Relaxed structures: R-3m PdCoO2(0001) on Fd-3m Si(100)

15 cells of PdCoO2(0001) on 7 of Si(100), with [2-1-10] along [01-3]; the film is strained by +2.0% and −1.8% in the plane and +0.2% along its normal. The learned potential PET-MAD placed the film on the substrate, for up to three pairs of terminations. DFT then relaxed up to 6 Å on each side of the interface, with the rest of the substrate held and the rest of the film rigid, and the same atoms of each slab alone.

The interface (30 Co, 14 H, 60 O, 30 Pd and 119 Si atoms), relaxed in r2SCAN+rVV10:
253
Lattice="3.8403 7.6806 0 -11.5209 3.8403 0 0 0 48" pbc="T T F"
H -1.918 1.659 6.79
H -9.598 5.5 6.79
H -5.758 5.5 6.79
H -1.918 5.5 6.79
H 1.923 5.5 6.79
H -5.758 9.34 6.79
H -1.918 9.34 6.79
H -9.606 3.691 7.939
H -5.766 3.69 7.939
H -1.926 3.691 7.939
H -9.606 7.531 7.939
H -5.766 7.531 7.939
H -1.926 7.531 7.939
H 1.915 7.531 7.939
Si -5.761 2.223 8.163
Si -1.921 2.223 8.163
Si -9.601 6.063 8.163
Si -5.761 6.063 8.163
Si -1.921 6.063 8.163
Si 1.92 6.063 8.163
Si -5.761 9.904 8.163
Si -3.842 1.895 9.454
Si -0.001 1.895 9.454
Si -7.682 5.736 9.454
Si -3.842 5.736 9.454
Si -0.001 5.736 9.454
Si -7.682 9.576 9.454
Si -3.842 9.576 9.454
Si -7.68 3.818 10.811
Si -3.84 3.818 10.811
Si 0 3.818 10.811
Si -7.68 7.658 10.811
Si -3.84 7.658 10.811
Si 0 7.658 10.811
Si -7.68 11.498 10.811
Si -9.601 3.842 12.167
Si -5.761 3.842 12.167
Si -1.921 3.842 12.167
Si 1.92 3.842 12.167
Si -5.761 7.683 12.167
Si -1.921 7.683 12.167
Si 1.92 7.683 12.167
Si -5.76 1.92 13.521
Si -1.92 1.92 13.521
Si -9.601 5.76 13.521
Si -5.76 5.76 13.521
Si -1.92 5.76 13.521
Si 1.92 5.76 13.521
Si -5.76 9.601 13.521
Si -3.84 1.92 14.879
Si 0 1.92 14.879
Si -7.681 5.76 14.879
Si -3.84 5.76 14.879
Si 0 5.76 14.879
Si -7.681 9.601 14.879
Si -3.84 9.601 14.879
Si 0 0 16.237
Si -7.681 3.84 16.237
Si -3.84 3.84 16.237
Si 0 3.84 16.237
Si -7.681 7.681 16.237
Si -3.84 7.681 16.237
Si 0 7.681 16.237
Si -9.601 3.84 17.595
Si -5.76 3.84 17.595
Si -1.92 3.84 17.595
Si 1.92 3.84 17.595
Si -5.76 7.681 17.595
Si -1.92 7.681 17.595
Si 1.92 7.681 17.595
Si -5.76 1.92 18.952
Si -1.92 1.92 18.952
Si -9.601 5.76 18.952
Si -5.76 5.76 18.952
Si -1.92 5.76 18.952
Si 1.92 5.76 18.952
Si -5.76 9.601 18.952
Si -3.84 1.92 20.31
Si 0 1.92 20.31
Si -7.681 5.76 20.31
Si -3.84 5.76 20.31
Si 0 5.76 20.31
Si -7.681 9.601 20.31
Si -3.84 9.601 20.31
Si 0 0 21.668
Si -7.681 3.84 21.668
Si -3.84 3.84 21.668
Si 0 3.84 21.668
Si -7.681 7.681 21.668
Si -3.84 7.681 21.668
Si 0 7.681 21.668
Si -9.601 3.84 23.026
Si -5.76 3.84 23.026
Si -1.92 3.84 23.026
Si 1.92 3.84 23.026
Si -5.76 7.681 23.026
Si -1.92 7.681 23.026
Si 1.92 7.681 23.026
Si -5.76 1.92 24.383
Si -1.92 1.92 24.383
Si -9.601 5.76 24.383
Si -5.76 5.76 24.383
Si -1.92 5.76 24.383
Si 1.92 5.76 24.383
Si -5.76 9.601 24.383
Si -0.008 1.807 25.724
Si -7.672 5.785 25.75
Si -3.844 5.767 25.708
Si -7.674 9.718 25.735
Si -3.859 1.905 25.765
Si -0.004 5.749 25.758
Si -3.822 9.623 25.773
Si -0.029 3.729 26.977
Si -7.654 7.796 26.976
Si -3.925 3.874 27.061
Si -3.766 7.653 27.082
Si -7.648 3.886 27.159
Si -0.02 7.663 27.165
Si -0.002 0.01 27.273
Si -9.591 7.624 28.225
Si -1.981 3.699 28.279
Si -5.729 7.757 28.304
Si -9.486 3.825 28.624
Si -5.751 3.88 28.576
Si 1.814 7.497 28.643
Si -1.918 7.582 28.575
Pd -0.02 0.748 29.662
Si -2.491 1.918 29.704
Si -1.742 5.477 29.733
Si 1.348 5.457 29.719
Si -9.062 5.929 29.699
Si -5.941 5.978 29.735
Si -5.13 9.521 29.734
Si -1.916 9.572 29.846
Pd -9.037 3.972 31.197
Pd -5.843 4.123 31.192
Pd -1.82 7.347 31.186
Pd 1.355 7.466 31.186
Pd -4.082 2.013 31.397
Pd -3.013 4.646 31.392
Pd -0.205 5.022 31.408
Pd -7.497 6.413 31.389
Pd -4.657 6.811 31.38
Pd -3.573 9.447 31.416
Pd -1.314 2.348 31.534
Pd 1.245 2.573 31.497
Pd -8.959 8.835 31.514
Pd -6.373 9.024 31.5
O -5.9 4.328 33.447
O -1.806 7.175 33.448
O -4.363 2.051 33.508
O -8.755 4.076 33.459
O -3.09 4.592 33.539
O -0.264 4.855 33.526
O -7.448 6.654 33.519
O -4.615 6.921 33.533
O 1.043 7.43 33.46
O 3.825 7.678 33.537
O -3.364 9.457 33.513
O -1.554 2.326 33.591
O 1.252 2.579 33.589
O -8.961 8.94 33.601
O -6.171 9.2 33.585
Co -7.264 3.407 34.436
Co -0.334 6.498 34.436
Co -2.905 1.363 34.478
Co -0.087 1.604 34.509
Co -4.45 3.667 34.466
Co -1.631 3.935 34.511
Co 1.194 4.187 34.53
Co -8.794 5.702 34.477
Co -5.967 5.961 34.457
Co -3.149 6.233 34.464
Co 2.484 6.755 34.482
Co -7.507 8.258 34.527
Co -4.695 8.526 34.503
Co -1.879 8.783 34.456
Co -6.242 10.844 34.48
O -1.448 0.684 35.446
O -5.803 2.729 35.424
O -10.131 4.774 35.446
O -7.317 5.02 35.416
O -4.504 5.294 35.43
O -1.678 5.578 35.433
O 1.109 5.831 35.444
O -3.213 7.851 35.433
O -0.414 8.107 35.417
O -4.753 10.168 35.44
O -2.991 2.991 35.45
O -0.164 3.252 35.464
O -8.86 7.318 35.463
O -6.03 7.567 35.453
O -7.581 9.903 35.46
Pd -1.443 0.686 37.435
Pd -5.796 2.734 37.435
Pd -2.979 2.99 37.435
Pd -0.163 3.246 37.435
Pd -10.148 4.782 37.435
Pd -7.332 5.038 37.435
Pd -4.516 5.294 37.435
Pd -1.699 5.55 37.435
Pd 1.117 5.806 37.435
Pd -8.868 7.342 37.435
Pd -6.052 7.598 37.435
Pd -3.235 7.854 37.435
Pd -0.419 8.11 37.435
Pd -7.588 9.902 37.435
Pd -4.772 10.158 37.435
O -1.451 0.688 39.398
O -5.804 2.736 39.398
O -2.988 2.992 39.398
O -0.171 3.249 39.398
O -10.156 4.785 39.398
O -7.34 5.041 39.398
O -4.524 5.297 39.398
O -1.708 5.553 39.398
O 1.109 5.809 39.398
O -8.876 7.345 39.398
O -6.06 7.601 39.398
O -3.244 7.857 39.398
O -0.428 8.113 39.398
O -7.596 9.905 39.398
O -4.78 10.161 39.398
Co -4.336 2.059 40.384
Co -1.52 2.315 40.384
Co -11.505 3.851 40.384
Co -8.689 4.107 40.384
Co -5.872 4.363 40.384
Co -3.056 4.619 40.384
Co -0.24 4.875 40.384
Co -10.225 6.411 40.384
Co -7.409 6.667 40.384
Co -4.592 6.923 40.384
Co -1.776 7.179 40.384
Co 1.04 7.435 40.384
Co -8.945 8.971 40.384
Co -6.128 9.227 40.384
Co -3.312 9.483 40.384
O -2.874 1.378 41.249
O -0.058 1.634 41.249
O -7.226 3.427 41.249
O -4.41 3.683 41.249
O -1.594 3.939 41.249
O 1.222 4.195 41.249
O -8.762 5.731 41.249
O -5.946 5.987 41.249
O -3.13 6.243 41.249
O -0.314 6.499 41.249
O 2.502 6.755 41.249
O -7.482 8.291 41.249
O -4.666 8.547 41.249
O -1.85 8.803 41.249
O -6.202 10.851 41.249

The strained slab of R-3m PdCoO2(0001) alone (30 Co, 60 O and 30 Pd atoms), relaxed in r2SCAN+rVV10:
120
Lattice="3.8403 7.6806 0 -11.5209 3.8403 0 0 0 23.04" pbc="T T F"
Pd -4.339 2.048 6.623
Pd -1.523 2.304 6.623
Pd -11.508 3.84 6.623
Pd -8.692 4.096 6.623
Pd -5.876 4.352 6.623
Pd -3.059 4.608 6.623
Pd -0.243 4.864 6.623
Pd -10.228 6.4 6.623
Pd -7.412 6.656 6.623
Pd -4.596 6.912 6.623
Pd -1.779 7.168 6.623
Pd 1.037 7.424 6.623
Pd -8.948 8.96 6.623
Pd -6.131 9.216 6.623
Pd -3.315 9.472 6.623
O -4.373 2.04 8.669
O -1.557 2.296 8.669
O 1.26 2.552 8.669
O -8.725 4.088 8.669
O -5.909 4.344 8.669
O -3.093 4.6 8.669
O -0.276 4.856 8.669
O 2.54 5.112 8.669
O -7.445 6.648 8.669
O -4.629 6.904 8.669
O -1.812 7.16 8.669
O 1.004 7.416 8.669
O 3.82 7.672 8.669
O -6.165 9.208 8.669
O -3.349 9.464 8.669
Co -2.906 1.36 9.626
Co -0.09 1.616 9.626
Co -7.258 3.408 9.626
Co -4.442 3.664 9.626
Co -1.626 3.92 9.626
Co 1.19 4.176 9.626
Co -8.795 5.712 9.626
Co -5.978 5.968 9.626
Co -3.162 6.224 9.626
Co -0.346 6.48 9.626
Co 2.47 6.736 9.626
Co -7.514 8.272 9.626
Co -4.698 8.528 9.626
Co -1.882 8.784 9.626
Co -6.234 10.833 9.626
O -1.438 0.68 10.589
O -5.791 2.728 10.589
O -2.975 2.985 10.589
O -0.158 3.24 10.589
O -10.143 4.777 10.589
O -7.327 5.033 10.589
O -4.511 5.289 10.589
O -1.695 5.545 10.589
O 1.122 5.801 10.589
O -8.863 7.337 10.589
O -6.047 7.593 10.589
O -3.231 7.849 10.589
O -0.415 8.105 10.589
O -7.583 9.897 10.589
O -4.767 10.153 10.589
Pd -1.445 0.68 12.59
Pd -5.797 2.728 12.59
Pd -2.981 2.984 12.59
Pd -0.165 3.24 12.59
Pd -10.149 4.777 12.59
Pd -7.333 5.033 12.59
Pd -4.517 5.289 12.59
Pd -1.701 5.545 12.59
Pd 1.116 5.801 12.59
Pd -8.869 7.337 12.59
Pd -6.053 7.593 12.59
Pd -3.237 7.849 12.59
Pd -0.421 8.105 12.59
Pd -7.589 9.897 12.59
Pd -4.773 10.153 12.59
O -1.453 0.683 14.554
O -5.805 2.731 14.554
O -2.989 2.987 14.554
O -0.173 3.243 14.554
O -10.158 4.779 14.554
O -7.341 5.035 14.554
O -4.525 5.291 14.554
O -1.709 5.547 14.554
O 1.107 5.803 14.554
O -8.877 7.339 14.554
O -6.061 7.595 14.554
O -3.245 7.851 14.554
O -0.429 8.107 14.554
O -7.597 9.899 14.554
O -4.781 10.155 14.554
Co -4.338 2.053 15.539
Co -1.521 2.309 15.539
Co -11.506 3.845 15.539
Co -8.69 4.101 15.539
Co -5.874 4.358 15.539
Co -3.057 4.614 15.539
Co -0.241 4.87 15.539
Co -10.226 6.406 15.539
Co -7.41 6.662 15.539
Co -4.593 6.918 15.539
Co -1.777 7.174 15.539
Co 1.039 7.43 15.539
Co -8.946 8.966 15.539
Co -6.13 9.222 15.539
Co -3.313 9.478 15.539
O -2.875 1.373 16.405
O -0.059 1.629 16.405
O -7.228 3.421 16.405
O -4.411 3.677 16.405
O -1.595 3.933 16.405
O 1.221 4.189 16.405
O -8.764 5.725 16.405
O -5.947 5.981 16.405
O -3.131 6.237 16.405
O -0.315 6.493 16.405
O 2.501 6.749 16.405
O -7.484 8.285 16.405
O -4.667 8.541 16.405
O -1.851 8.797 16.405
O -6.204 10.846 16.405

The interface (30 Co, 14 H, 60 O, 30 Pd and 119 Si atoms), relaxed in r2SCAN+rVV10:
253
Lattice="3.8403 7.6806 0 -11.5209 3.8403 0 0 0 48" pbc="T T F"
H -1.918 1.659 6.84
H -9.598 5.5 6.84
H -5.758 5.5 6.84
H -1.918 5.5 6.84
H 1.923 5.5 6.84
H -5.758 9.34 6.84
H -1.918 9.34 6.84
H -9.606 3.691 7.989
H -5.766 3.69 7.989
H -1.926 3.691 7.989
H -9.606 7.531 7.989
H -5.766 7.531 7.989
H -1.926 7.531 7.989
H 1.915 7.531 7.989
Si -5.761 2.223 8.213
Si -1.921 2.223 8.213
Si -9.601 6.063 8.213
Si -5.761 6.063 8.213
Si -1.921 6.063 8.213
Si 1.92 6.063 8.213
Si -5.761 9.904 8.213
Si -3.842 1.895 9.505
Si -0.001 1.895 9.505
Si -7.682 5.736 9.505
Si -3.842 5.736 9.505
Si -0.001 5.736 9.505
Si -7.682 9.576 9.505
Si -3.842 9.576 9.505
Si -7.68 3.818 10.861
Si -3.84 3.818 10.861
Si 0 3.818 10.861
Si -7.68 7.658 10.861
Si -3.84 7.658 10.861
Si 0 7.658 10.861
Si -7.68 11.498 10.861
Si -9.601 3.842 12.217
Si -5.761 3.842 12.217
Si -1.921 3.842 12.217
Si 1.92 3.842 12.217
Si -5.761 7.683 12.217
Si -1.921 7.683 12.217
Si 1.92 7.683 12.217
Si -5.76 1.92 13.572
Si -1.92 1.92 13.572
Si -9.601 5.76 13.572
Si -5.76 5.76 13.572
Si -1.92 5.76 13.572
Si 1.92 5.76 13.572
Si -5.76 9.601 13.572
Si -3.84 1.92 14.929
Si 0 1.92 14.929
Si -7.681 5.76 14.929
Si -3.84 5.76 14.929
Si 0 5.76 14.929
Si -7.681 9.601 14.929
Si -3.84 9.601 14.929
Si 0 0 16.287
Si -7.681 3.84 16.287
Si -3.84 3.84 16.287
Si 0 3.84 16.287
Si -7.681 7.681 16.287
Si -3.84 7.681 16.287
Si 0 7.681 16.287
Si -9.601 3.84 17.645
Si -5.76 3.84 17.645
Si -1.92 3.84 17.645
Si 1.92 3.84 17.645
Si -5.76 7.681 17.645
Si -1.92 7.681 17.645
Si 1.92 7.681 17.645
Si -5.76 1.92 19.003
Si -1.92 1.92 19.003
Si -9.601 5.76 19.003
Si -5.76 5.76 19.003
Si -1.92 5.76 19.003
Si 1.92 5.76 19.003
Si -5.76 9.601 19.003
Si -3.84 1.92 20.36
Si 0 1.92 20.36
Si -7.681 5.76 20.36
Si -3.84 5.76 20.36
Si 0 5.76 20.36
Si -7.681 9.601 20.36
Si -3.84 9.601 20.36
Si 0 0 21.718
Si -7.681 3.84 21.718
Si -3.84 3.84 21.718
Si 0 3.84 21.718
Si -7.681 7.681 21.718
Si -3.84 7.681 21.718
Si 0 7.681 21.718
Si -9.601 3.84 23.076
Si -5.76 3.84 23.076
Si -1.92 3.84 23.076
Si 1.92 3.84 23.076
Si -5.76 7.681 23.076
Si -1.92 7.681 23.076
Si 1.92 7.681 23.076
Si -5.76 1.92 24.434
Si -1.92 1.92 24.434
Si -9.601 5.76 24.434
Si -5.76 5.76 24.434
Si -1.92 5.76 24.434
Si 1.92 5.76 24.434
Si -5.76 9.601 24.434
Si -3.839 1.908 25.845
Si -0.001 1.929 25.842
Si -3.84 5.662 25.752
Si -7.682 5.774 25.766
Si 0.001 5.762 25.813
Si -3.839 9.574 25.767
Si -7.681 9.688 25.754
Si -3.821 7.577 27.027
Si -7.697 7.769 27.025
Si -7.684 3.833 27.099
Si -11.506 3.847 27.235
Si -3.854 3.829 27.241
Si -0.039 3.867 27.206
Si 0.046 7.655 27.216
Si -5.759 7.665 28.325
Si -1.965 7.631 28.447
Si -9.556 7.725 28.439
Si -9.549 3.785 28.576
Si -5.82 3.884 28.572
Si -1.945 3.956 28.636
Si 1.958 7.589 28.642
Si -8.928 5.803 29.566
Si -6.548 5.876 29.582
Si -4.992 9.461 29.578
Si -2.609 9.551 29.558
Si -1.909 1.943 29.921
Si 2.093 5.582 30.116
Si -2.098 5.942 30.131
O -3.177 1.839 31.09
O -0.652 2.028 31.099
O 0.888 4.753 31.128
O -3.448 6.531 31.148
O -8.098 8.812 31.092
O -9.233 6.058 31.231
O -6.388 6.288 31.23
O -0.901 6.73 31.212
O -5.15 9.018 31.222
O -2.293 9.273 31.217
O -4.855 4.071 31.343
O -2.057 4.5 31.339
O 2.004 6.992 31.307
O -10.531 3.545 31.355
O -7.683 3.825 31.371
Co -0.581 3.678 32.245
Co -6.49 8.018 32.227
Co -3.638 8.276 32.242
Co -0.824 8.504 32.214
Co -1.869 1.054 32.326
Co -6.199 3.168 32.308
Co -3.395 3.417 32.27
Co -10.611 5.15 32.265
Co -7.761 5.415 32.323
Co -4.911 5.663 32.275
Co 0.657 6.188 32.346
Co -9.296 7.749 32.259
Co -8 10.31 32.331
Co -5.205 10.596 32.316
Co -2.135 5.957 32.49
O -4.689 2.418 33.192
O -1.896 2.715 33.206
O 0.867 2.972 33.178
O -7.825 7.092 33.201
O -5.004 7.349 33.165
O -2.19 7.662 33.245
O 0.584 7.834 33.237
O -6.55 9.59 33.233
O -3.728 9.861 33.234
O -0.414 0.407 33.266
O -9.148 4.531 33.257
O -6.276 4.784 33.261
O -3.515 4.991 33.303
O -0.64 5.229 33.301
O 2.136 5.497 33.259
Pd -4.737 2.449 35.231
Pd -1.933 2.715 35.234
Pd 0.864 2.969 35.23
Pd -7.837 7.076 35.236
Pd -5.019 7.332 35.221
Pd -6.564 9.607 35.249
Pd -3.744 9.876 35.246
Pd -0.418 0.405 35.264
Pd -9.136 4.513 35.257
Pd -6.3 4.765 35.259
Pd -3.512 5.003 35.28
Pd -0.661 5.255 35.281
Pd 2.135 5.513 35.26
Pd -2.21 7.609 35.254
Pd 0.59 7.829 35.254
O -0.425 0.406 37.246
O -4.778 2.454 37.246
O -1.961 2.71 37.246
O 0.855 2.966 37.246
O -9.13 4.502 37.246
O -6.314 4.758 37.246
O -3.498 5.014 37.246
O -0.681 5.27 37.246
O 2.135 5.526 37.246
O -7.85 7.062 37.246
O -5.034 7.319 37.246
O -2.217 7.575 37.246
O 0.599 7.831 37.246
O -6.57 9.623 37.246
O -3.754 9.879 37.246
Co -3.31 1.776 38.201
Co -0.494 2.031 38.201
Co -10.478 3.568 38.201
Co -7.662 3.824 38.201
Co -4.846 4.08 38.201
Co -2.03 4.336 38.201
Co 0.787 4.592 38.201
Co -9.198 6.128 38.201
Co -6.382 6.384 38.201
Co -3.566 6.64 38.201
Co -0.75 6.896 38.201
Co 2.067 7.152 38.201
Co -7.918 8.688 38.201
Co -5.102 8.944 38.201
Co -2.286 9.2 38.201
O -1.842 1.097 39.139
O -6.195 3.145 39.139
O -3.378 3.401 39.139
O -0.562 3.657 39.139
O -10.547 5.193 39.139
O -7.731 5.449 39.139
O -4.915 5.705 39.139
O -2.098 5.961 39.139
O 0.718 6.217 39.139
O -9.267 7.753 39.139
O -6.451 8.009 39.139
O -3.634 8.265 39.139
O -0.818 8.521 39.139
O -7.987 10.313 39.139
O -5.17 10.569 39.139
Pd -1.839 1.105 41.203
Pd -6.191 3.153 41.203
Pd -3.375 3.409 41.203
Pd -0.559 3.665 41.203
Pd -10.544 5.201 41.203
Pd -7.728 5.457 41.203
Pd -4.911 5.713 41.203
Pd -2.095 5.97 41.203
Pd 0.721 6.226 41.203
Pd -9.264 7.762 41.203
Pd -6.447 8.018 41.203
Pd -3.631 8.274 41.203
Pd -0.815 8.53 41.203
Pd -7.984 10.322 41.203
Pd -5.167 10.578 41.203

The strained slab of R-3m PdCoO2(0001) alone (30 Co, 60 O and 30 Pd atoms), relaxed in r2SCAN+rVV10:
120
Lattice="3.8403 7.6806 0 -11.5209 3.8403 0 0 0 23.04" pbc="T T F"
O -3.33 1.762 6.606
O -0.514 2.018 6.606
O -10.498 3.554 6.606
O -7.682 3.81 6.606
O -4.866 4.066 6.606
O -2.05 4.323 6.606
O 0.767 4.578 6.606
O -9.218 6.114 6.606
O -6.402 6.371 6.606
O -3.586 6.627 6.606
O -0.769 6.883 6.605
O 2.046 7.139 6.606
O -7.938 8.675 6.606
O -5.122 8.931 6.606
O -2.306 9.187 6.606
Co -1.868 1.081 7.487
Co -6.22 3.129 7.487
Co -3.404 3.385 7.487
Co -0.588 3.641 7.487
Co -10.573 5.177 7.487
Co -7.756 5.433 7.487
Co -4.94 5.689 7.487
Co -2.124 5.946 7.487
Co 0.692 6.201 7.487
Co -9.293 7.737 7.487
Co -6.476 7.994 7.487
Co -3.66 8.25 7.487
Co -0.844 8.505 7.487
Co -8.013 10.298 7.487
Co -5.196 10.554 7.487
O -0.4 0.402 8.471
O -4.752 2.45 8.471
O -1.936 2.706 8.471
O 0.88 2.962 8.471
O -9.104 4.498 8.471
O -6.288 4.754 8.471
O -3.472 5.01 8.471
O -0.656 5.266 8.471
O 2.16 5.522 8.471
O -7.824 7.059 8.471
O -5.008 7.314 8.471
O -2.192 7.571 8.471
O 0.625 7.826 8.471
O -6.544 9.619 8.471
O -3.728 9.875 8.471
Pd -0.409 0.399 10.448
Pd -4.761 2.447 10.448
Pd -1.945 2.703 10.448
Pd 0.871 2.959 10.448
Pd -9.114 4.495 10.448
Pd -6.297 4.751 10.448
Pd -3.481 5.007 10.448
Pd -0.665 5.263 10.448
Pd 2.151 5.519 10.448
Pd -7.834 7.056 10.448
Pd -5.017 7.312 10.448
Pd -2.201 7.568 10.448
Pd 0.615 7.824 10.448
Pd -6.553 9.616 10.448
Pd -3.737 9.872 10.448
O -0.416 0.396 12.451
O -4.768 2.444 12.451
O -1.952 2.7 12.451
O 0.864 2.956 12.451
O -9.12 4.492 12.451
O -6.304 4.748 12.451
O -3.488 5.004 12.451
O -0.672 5.26 12.451
O 2.144 5.516 12.451
O -7.84 7.052 12.451
O -5.024 7.308 12.451
O -2.208 7.564 12.451
O 0.608 7.821 12.451
O -6.56 9.613 12.451
O -3.744 9.869 12.451
Co -3.3 1.765 13.406
Co -0.484 2.021 13.406
Co -10.469 3.557 13.406
Co -7.653 3.814 13.406
Co -4.837 4.07 13.406
Co -2.02 4.326 13.406
Co 0.796 4.582 13.406
Co -9.189 6.118 13.406
Co -6.373 6.374 13.406
Co -3.556 6.63 13.406
Co -0.74 6.886 13.406
Co 2.076 7.142 13.406
Co -7.909 8.678 13.406
Co -5.093 8.934 13.406
Co -2.276 9.19 13.406
O -1.833 1.087 14.344
O -6.185 3.135 14.344
O -3.369 3.391 14.344
O -0.553 3.647 14.344
O -10.537 5.183 14.344
O -7.721 5.439 14.344
O -4.905 5.695 14.344
O -2.089 5.951 14.344
O 0.727 6.207 14.344
O -9.257 7.743 14.344
O -6.441 7.999 14.344
O -3.625 8.255 14.344
O -0.809 8.511 14.344
O -7.977 10.303 14.344
O -5.161 10.559 14.344
Pd -1.83 1.095 16.407
Pd -6.182 3.143 16.407
Pd -3.366 3.399 16.407
Pd -0.55 3.655 16.407
Pd -10.534 5.191 16.407
Pd -7.718 5.447 16.407
Pd -4.902 5.703 16.407
Pd -2.086 5.959 16.407
Pd 0.73 6.215 16.407
Pd -9.254 7.752 16.407
Pd -6.438 8.008 16.407
Pd -3.622 8.264 16.407
Pd -0.806 8.52 16.407
Pd -7.974 10.312 16.407
Pd -5.158 10.568 16.407
